Relaxed structures from a DFT study of N on O's site next to a vacancy of O in ZnO (P63mc)

They can include metastable forms, forms that only their symmetry keeps from distorting, and reference structures, such as a clean host or a free molecule. Many lattices were held, and may come from another functional. Learned potentials proposed many of the starting structures, and made any amorphous part.

A supercell with the defect (1 N, 68 O and 70 Zn atoms, net moment 1 μB), relaxed in HSE06:
139
Lattice="0 11.2078 -5.2115 8.0885 -8.4059 -5.2115 -8.0885 -8.4059 -5.2115" pbc="T T T"
O -0.007 -9.319 -13.661
O 0.003 -3.745 -13.674
Zn -0.016 -7.461 -13.02
Zn -1.628 -4.673 -13.015
Zn 1.627 -4.661 -13.036
Zn -3.235 -1.867 -13.031
Zn 0.002 -1.87 -13.021
Zn 3.231 -1.873 -13.05
O 0.014 -13.103 -11.059
O -1.614 -10.277 -11.057
O -3.238 -7.471 -11.063
O -0.005 -7.46 -11.051
O 3.226 -7.461 -11.051
O 1.619 -4.665 -11.065
O -3.238 -1.861 -11.053
O 3.234 -1.874 -11.069
O 1.619 0.926 -11.051
O 4.854 0.932 -11.055
O -4.87 0.964 -11.057
O 1.609 -10.26 -11.049
O -1.621 -4.666 -11.045
O 0.002 -1.878 -11.049
O -1.61 0.921 -11.046
Zn -0.046 -14.925 -10.408
Zn -1.613 -12.138 -10.431
Zn 1.61 -12.123 -10.421
Zn -0.008 -9.327 -10.421
Zn -1.638 -6.539 -10.407
Zn 1.609 -6.53 -10.419
Zn -3.249 -3.738 -10.41
Zn -0.003 -3.744 -10.413
Zn 3.235 -3.734 -10.422
Zn -4.852 -0.929 -10.432
Zn -1.615 -0.945 -10.418
Zn 1.62 -0.94 -10.424
Zn 4.846 -0.938 -10.429
Zn -6.479 1.824 -10.41
Zn -3.222 1.854 -10.417
Zn 0.004 1.862 -10.419
Zn 3.233 1.865 -10.429
Zn 6.459 1.862 -10.416
O -1.608 -12.158 -8.454
O 4.843 -6.534 -8.45
O -4.858 -0.911 -8.453
O 4.851 -0.936 -8.452
O -6.477 1.88 -8.463
O 3.235 1.868 -8.459
O -4.86 4.663 -8.505
O 4.859 4.671 -8.451
O 1.61 -12.144 -8.442
O -3.21 -9.368 -8.441
O 0.006 -9.344 -8.444
O 3.23 -9.34 -8.445
N -4.856 -6.539 -8.356
O -1.59 -6.544 -8.435
O 1.622 -6.534 -8.445
O -6.482 -3.695 -8.442
O -3.23 -3.7 -8.437
O -0.001 -3.739 -8.439
O 3.236 -3.735 -8.446
O 6.475 -3.737 -8.446
O -1.613 -0.925 -8.441
O 1.62 -0.937 -8.447
O -3.235 1.865 -8.438
O 0.005 1.872 -8.441
O 6.463 1.874 -8.447
O -1.612 4.667 -8.441
O 1.625 4.672 -8.445
Zn -4.849 -10.253 -7.839
Zn -1.606 -10.287 -7.816
Zn 1.617 -10.276 -7.816
Zn 4.84 -10.282 -7.822
Zn -3.261 -7.462 -7.832
Zn 0.007 -7.477 -7.814
Zn 3.231 -7.471 -7.823
Zn -4.857 -4.696 -7.834
Zn -1.637 -4.677 -7.824
Zn 1.616 -4.668 -7.814
Zn 4.856 -4.667 -7.822
Zn -0.001 -1.871 -7.82
Zn 3.238 -1.867 -7.814
Zn 6.471 -1.866 -7.824
Zn -6.474 -1.846 -7.818
Zn -3.241 -1.849 -7.819
Zn -4.852 0.944 -7.812
Zn -1.61 0.939 -7.816
Zn 1.626 0.935 -7.813
Zn 4.842 0.933 -7.812
Zn -3.235 3.737 -7.835
Zn 0.011 3.738 -7.813
Zn 3.24 3.727 -7.812
Zn -1.62 6.532 -7.819
Zn 1.622 6.539 -7.821
O -3.239 3.744 -5.854
O 3.238 3.736 -5.85
O -3.207 -7.493 -5.804
O 0.018 -7.479 -5.834
O 3.246 -7.475 -5.845
O 6.487 -7.477 -5.844
O -1.619 -4.671 -5.836
O 1.626 -4.67 -5.835
O 4.861 -4.673 -5.841
O -4.86 -4.636 -5.806
O -3.241 -1.851 -5.838
O -0.004 -1.872 -5.839
O 3.24 -1.868 -5.835
O -1.623 0.94 -5.837
O 1.613 0.93 -5.845
O 0.004 3.743 -5.833
O -1.618 6.543 -5.839
O 1.618 6.548 -5.841
O 0.002 9.358 -5.841
Zn -4.762 -6.485 -5.267
Zn -1.59 -6.539 -5.212
Zn 1.63 -6.539 -5.21
Zn 4.85 -6.537 -5.212
Zn -3.224 -3.715 -5.217
Zn 0.002 -3.74 -5.216
Zn 3.243 -3.734 -5.209
Zn -4.861 -0.925 -5.212
Zn -1.617 -0.928 -5.219
Zn 1.617 -0.935 -5.227
Zn 4.857 -0.92 -5.204
Zn -3.24 1.877 -5.219
Zn 0.003 1.871 -5.227
Zn -1.617 4.671 -5.215
Zn 1.635 4.67 -5.205
Zn -0.002 7.467 -5.213
Zn 3.239 1.871 -5.103
O -3.236 -3.742 -3.234
O -0.004 -3.747 -3.234
O 3.238 -3.729 -3.229
O 1.583 -0.96 -3.229
O -1.635 -0.943 -3.237
O -0.038 1.853 -3.229
Zn 1.64 0.947 -2.78
Zn -0.027 -1.884 -2.617
Zn -1.643 0.921 -2.62
Zn 0.02 3.732 -2.63
